Relaxed structures: amorphous Co50Fe21Al17Nb12

A learned potential made each cell by melting and quenching, and DFT then relaxed it at 0 K.

A cell of the glass, with its volume free (Al17Co49Fe21Nb12), relaxed in r2SCAN:
99
Lattice="10.7534 0 0 0 10.7534 0 0 0 10.7534" pbc="T T T"
Co 0.141 9.079 0.024
Co 6.212 10.73 0.182
Nb 10.59 0.922 0.467
Co 6.399 6.453 0.573
Al 4.503 2.709 0.808
Nb 1.422 7.303 0.842
Co 3.914 9.142 0.902
Nb 8.962 7.403 1.139
Fe 2.105 10.522 1.15
Nb 8.681 4.082 1.156
Al 0.589 3.413 1.523
Co 6.354 8.72 1.47
Co 6.769 2.165 1.639
Fe 2.965 4.393 1.834
Nb 4.144 6.837 1.88
Al 7.838 10.596 2.046
Co 2.634 1.935 2.144
Al 5.938 4.629 2.146
Co 10.706 5.635 2.145
Nb 4.86 0.286 2.315
Al 10.537 9.591 2.325
Co 9.143 1.784 2.499
Co 6.429 7.015 3.07
Al 2.339 8.69 3.081
Co 5.05 2.605 3.265
Co 8.304 8.419 3.318
Al 8.592 5.706 3.409
Al 1.916 6.162 3.511
Co 4.723 8.814 3.482
Nb 0.676 1.315 3.644
Co 7.579 3.435 3.588
Co 2.935 0.138 3.747
Co 10.007 3.624 3.678
Co 1.556 3.845 3.778
Co 7.07 1.272 4
Al 10.43 7.598 4.025
Al 4.063 4.711 4.108
Co 6.61 9.778 4.197
Fe 9.239 10.561 4.237
Co 3.167 2.438 4.57
Co 6.449 5.309 4.624
Co 3.881 6.97 4.793
Co 0.803 9.697 4.808
Co 9.183 2.007 5.164
Nb 4.911 0.657 5.417
Al 3.367 9.243 5.448
Nb 0.041 5.322 5.547
Al 6.082 7.589 5.487
Al 5.777 3.204 5.596
Co 8.444 6.614 5.602
Fe 8.415 4.155 5.685
Co 1.633 7.463 5.659
Fe 8.29 8.898 5.691
Fe 1.041 2.756 5.901
Co 2.195 0.663 5.976
Fe 2.493 5.245 6.089
Fe 7.702 0.412 6.221
Co 10.414 0.268 6.396
Fe 4.882 5.478 6.499
Fe 10.255 7.993 6.745
Co 3.404 3.151 6.812
Co 5.976 9.544 6.894
Co 7.154 5.266 7.194
Co 1.635 9.361 7.161
Fe 7.384 2.43 7.341
Co 9.967 3.127 7.308
Al 3.715 7.59 7.403
Co 7.502 7.513 7.68
Co 3.76 10.283 7.748
Co 4.875 1.595 7.762
Fe 9.514 5.499 7.839
Co 8.545 9.578 7.883
Fe 1.225 4.175 8.062
Nb 1.562 1.214 8.327
Al 5.573 3.924 8.361
Co 3.378 5.256 8.365
Nb 1.18 6.866 8.447
Al 9.309 1.146 8.521
Fe 6.752 0.223 8.588
Fe 0.009 9.822 8.66
Co 5.644 6.37 8.909
Co 8.36 3.553 9.112
Co 3.496 3.059 9.255
Fe 9.552 7.711 9.257
Nb 5.085 8.895 9.499
Fe 2.36 9.268 9.54
Co 7.983 5.84 9.657
Co 5.962 2.007 9.834
Fe 10.604 3.109 9.76
Co 7.294 8.136 9.915
Co 3.407 7.101 9.986
Fe 3.888 0.62 10.084
Fe 10.357 5.457 10.314
Al 8.629 10.001 10.314
Co 1.913 4.875 10.432
Co 6.573 4.13 10.604
Fe 4.393 5.048 10.61
Co 8.23 1.725 10.676
Co 1.993 2.241 10.686

A cell of the glass, with its volume free (Al17Co51Fe21Nb12), relaxed in r2SCAN:
101
Lattice="10.8126 0 0 0 10.8126 0 0 0 10.8126" pbc="T T T"
Nb 10.035 2.753 0.001
Co 4.461 3.894 0.024
Al 4.185 10.788 0.127
Fe 4.68 8.165 0.232
Al 1.086 0.69 0.269
Co 5.647 1.877 0.332
Co 8.995 5.621 0.333
Nb 0.858 6.965 0.344
Co 2.144 9.445 0.805
Nb 7.102 3.879 1.023
Nb 7.257 7.18 1.13
Fe 10.626 9.487 1.225
Co 7.991 1.485 1.335
Al 2.617 4.793 1.438
Fe 4.955 5.822 1.406
Co 0.027 4.813 1.486
Co 1.299 2.665 1.697
Co 3.08 7.338 1.69
Fe 5.971 9.772 1.688
Co 8.324 9.703 1.786
Co 10.162 0.807 2.105
Fe 9.763 7.324 2.074
Fe 3.493 1.502 2.258
Co 4.885 3.575 2.442
Co 3.69 9.884 2.4
Co 8.705 5.297 2.731
Fe 6.085 1.142 2.768
Al 9.403 3.032 2.794
Fe 5.359 7.835 2.826
Co 1.254 8.461 2.788
Fe 1.372 0.005 2.857
Co 6.36 5.515 3.219
Nb 1.149 6.131 3.441
Co 3.779 5.786 3.534
Co 7.104 3.144 3.602
Co 8.515 0.773 3.7
Fe 7.706 7.455 3.654
Al 2.73 3.49 3.781
Fe 0.644 2.154 3.881
Nb 9.91 9.097 3.978
Al 3.281 8.152 4.065
Co 7.151 9.685 4.131
Fe 4.903 10.258 4.391
Co 4.627 2.005 4.523
Co 9.665 6.433 4.492
Fe 2.644 0.776 4.768
Nb 5.07 4.421 5.077
Fe 7.916 4.905 5.071
Co 1.51 9.351 5.1
Fe 10.724 0.337 5.218
Al 10.645 4.332 5.17
Al 6.764 1.328 5.358
Co 9.236 2.296 5.357
Nb 5.603 7.26 5.408
Co 2.24 4.979 5.638
Al 0.54 7.039 6.025
Co 3.11 6.975 6.095
Co 8.516 10.575 6.08
Co 0.684 2.279 6.277
Nb 8.497 7.621 6.296
Fe 3.71 9.361 6.383
Al 3.124 2.775 6.503
Al 6.327 9.669 6.535
Co 4.522 0.69 6.653
Co 10.446 9.352 6.844
Co 5.506 2.871 6.915
Al 1.712 0.156 7.008
Co 9.44 5.312 7.1
Al 7.91 3.107 7.197
Co 6.903 5.35 7.246
Fe 4.53 5.37 7.424
Co 1.176 4.154 7.466
Co 1.818 8.589 7.58
Co 6.499 7.64 7.779
Fe 6.732 0.927 7.999
Nb 9.796 0.846 8.069
Co 10.102 3.204 8.302
Co 10.432 7.515 8.336
Al 4.261 7.737 8.275
Nb 1.942 6.183 8.357
Fe 8.466 9.337 8.456
Co 3.468 3.839 8.739
Co 5.227 10.009 8.725
Al 1.557 2.114 8.813
Co 4.369 1.573 8.891
Co 8.339 6.726 8.956
Fe 6.035 3.373 9.085
Co 2.613 10.634 9.159
Co 8.205 4.409 9.276
Fe 10.437 5.341 9.364
Al 0.357 9.509 9.449
Co 7.97 2.102 9.661
Nb 5.968 5.919 9.704
Co 2.628 8.373 9.786
Co 6.693 8.514 9.925
Co 1.496 4.224 10.19
Co 3.47 6.069 10.256
Al 7.101 10.784 10.432
Co 9.502 0.155 10.489
Co 9.238 8.26 10.537
Co 2.956 2.186 10.798

A cell of the glass, with its volume free (Al17Co49Fe21Nb12), relaxed in r2SCAN:
99
Lattice="10.7353 0 0 0 10.7353 0 0 0 10.7353" pbc="T T T"
Fe 4.878 8.42 0.113
Fe 8.364 3.096 0.174
Co 3.447 6.345 0.162
Fe 9.859 7.423 0.155
Co 2.122 8.68 0.318
Al 1.742 4.549 0.444
Fe 5.961 6.431 0.846
Co 1.738 0.755 0.878
Al 10.62 9.75 0.911
Co 10.656 2.967 0.953
Nb 8.294 0.491 1.314
Nb 7.713 8.515 1.377
Fe 6.685 4.175 1.489
Co 5.732 10.494 1.583
Co 4.171 1.557 1.843
Nb 8.845 5.765 1.811
Co 3.519 9.883 1.774
Al 1.159 6.646 1.874
Co 2.1 2.912 2.217
Nb 4.214 4.564 2.157
Co 3.438 7.448 2.216
Co 6.697 1.964 2.276
Co 10.065 7.975 2.544
Fe 8.78 3.064 2.568
Co 5.512 8.325 2.682
Co 1.406 9.358 2.718
Nb 0.016 1.258 2.95
Fe 0.226 4.162 3.041
Co 6.174 6.08 3.169
Co 2.575 0.78 3.276
Co 9.337 9.989 3.386
Co 6.791 10.02 3.613
Co 6.11 3.605 3.825
Co 2.358 5.195 3.752
Al 5.254 1.133 3.967
Co 8.207 4.856 3.981
Fe 3.829 9.509 4.049
Co 3.577 2.909 4.087
Fe 10.457 6.302 4.062
Al 8.031 1.26 4.167
Nb 8.054 7.63 4.162
Fe 4.195 6.896 4.384
Al 1.832 7.616 4.41
Co 1.345 2.423 4.742
Fe 1.365 10.329 4.908
Al 9.664 3.202 5.002
Co 10.399 8.685 5.056
Fe 4.569 4.676 5.206
Co 5.819 8.425 5.242
Co 10.092 0.745 5.515
Co 0.803 4.854 5.522
Co 6.519 5.975 5.459
Fe 8.189 9.866 5.624
Al 3.347 0.95 5.671
Al 7.147 3.827 6.093
Fe 5.609 10.52 6.136
Co 5.236 2.373 6.164
Fe 3.293 8.709 6.211
Nb 9.155 5.764 6.265
Co 2.781 6.06 6.305
Al 2.658 3.533 6.559
Co 0.708 7.252 6.674
Al 7.723 1.386 6.819
Fe 4.882 6.873 6.878
Co 0.092 3.006 6.998
Co 7.207 7.694 7.024
Co 1.528 1.186 7.136
Co 1.137 9.56 7.105
Al 9.464 8.557 7.327
Co 4.904 4.542 7.558
Co 3.398 10.476 7.755
Al 10.015 0.546 7.946
Co 7.061 5.568 7.948
Co 7.529 9.95 7.927
Nb 0.866 5.189 8.079
Co 5.307 9.008 8.138
Co 5.726 0.748 8.315
Fe 3.928 2.235 8.269
Fe 6.523 3.032 8.385
Nb 9.064 3.595 8.417
Fe 9.511 6.51 8.729
Nb 2.882 7.815 8.654
Co 3.086 4.766 9.034
Al 1.148 2.607 9.164
Co 5.246 6.719 9.178
Co 0.353 8.579 9.153
Co 8.021 1.202 9.326
Fe 1.408 10.687 9.39
Al 7.4 7.809 9.474
Co 9.065 9.693 9.754
Al 5.283 4.513 10.071
Co 1.181 6.563 10.109
Nb 3.913 10.644 10.097
Co 7.691 5.391 10.179
Co 6.578 10.088 10.177
Fe 10.171 1.137 10.4
Co 10.14 4.854 10.437
Nb 5.938 1.915 10.676
Al 3.305 2.652 10.696

A cell of the glass, with its volume free (Al17Co51Fe21Nb12), relaxed in r2SCAN:
101
Lattice="10.791 0 0 0 10.791 0 0 0 10.791" pbc="T T T"
Co 7.498 0.787 0.034
Co 5.912 7.421 0.005
Al 3.274 0.51 0.099
Co 1.681 9.329 0.104
Fe 8.4 8.488 0.221
Al 9.691 2.348 0.257
Co 2.023 2.594 1.1
Co 9.185 4.604 1.08
Fe 0.653 0.691 1.208
Nb 2.95 5.204 1.236
Fe 10.626 8.689 1.273
Co 5.399 0.678 1.51
Co 4.411 2.94 1.49
Co 4.173 9.445 1.457
Al 9.004 10.667 1.645
Nb 7.094 3.013 1.69
Al 7.088 6.014 1.672
Co 0.474 6.207 1.764
Co 2.366 7.649 1.771
Co 4.71 6.913 2.042
Nb 6.518 8.962 2.072
Nb 0.452 3.919 2.429
Co 9.216 6.917 2.368
Co 2.016 9.937 2.364
Co 3.277 1.045 2.574
Co 9.347 2.107 2.569
Co 7.067 0.621 2.959
Fe 5.306 4.738 2.988
Co 2.944 3.436 3.188
Co 8.778 8.973 3.27
Co 10.781 10.45 3.346
Fe 1.146 1.644 3.444
Fe 8.62 4.819 3.443
Co 3.568 8.478 3.602
Co 2.479 5.945 3.669
Co 6.896 7.021 3.74
Al 5.156 2.249 3.791
Nb 0.65 8.041 3.796
Co 4.776 10.501 3.843
Co 7.507 2.857 4.233
Al 8.872 0.581 4.434
Co 0.102 5.657 4.389
Co 9.956 3.042 4.617
Al 4.762 6.733 4.612
Al 2.338 10.31 4.776
Nb 6.726 9.201 4.937
Fe 1.391 3.716 5.018
Co 3.92 4.35 5.004
Al 8.852 7.107 4.973
Co 2.972 1.914 5.1
Fe 6.631 0.983 5.42
Fe 0.254 1.061 5.533
Co 2.386 7.606 5.547
Co 9.938 9.457 5.48
Nb 6.797 4.937 5.583
Fe 9.539 4.849 6.078
Co 4.3 8.724 6.131
Al 4.481 0.375 6.342
Fe 5.38 2.946 6.282
Fe 8.55 2.279 6.365
Fe 1.83 5.552 6.455
Fe 0.006 7.235 6.534
Co 6.508 7.227 6.564
Co 1.155 9.352 6.662
Co 8.353 10.786 6.775
Al 4.384 5.691 6.944
Co 2.098 0.897 7.008
Co 8.597 8.499 7.075
Nb 0.025 3.183 7.406
Nb 2.861 3.367 7.383
Fe 6.298 9.625 7.526
Co 7.877 3.953 7.727
Al 10.487 0.28 7.799
Al 8.886 6.23 8.043
Al 2.299 7.784 8.073
Nb 6.592 1.426 8.204
Fe 4.958 7.705 8.367
Co 3.987 9.852 8.403
Co 5.244 3.63 8.512
Fe 6.31 5.66 8.467
Co 0.568 5.775 8.45
Fe 3.887 1.412 8.634
Co 8.929 1.787 8.84
Co 1.758 10.308 8.918
Co 7.292 7.915 8.97
Nb 10.431 8.496 9.021
Co 8.183 10.118 9.048
Al 3.093 5.475 9.208
Co 9.616 4.193 9.429
Nb 1.234 1.924 9.506
Co 7.407 3.336 10
Co 3.392 3.262 10.105
Fe 5.771 9.901 10.117
Co 7.733 5.73 10.224
Co 10.111 10.691 10.247
Co 5.44 2.005 10.404
Fe 1.384 6.951 10.45
Al 3.656 7.976 10.44
Fe 0.851 4.471 10.514
Co 9.862 6.528 10.536
Al 5.405 4.774 10.786
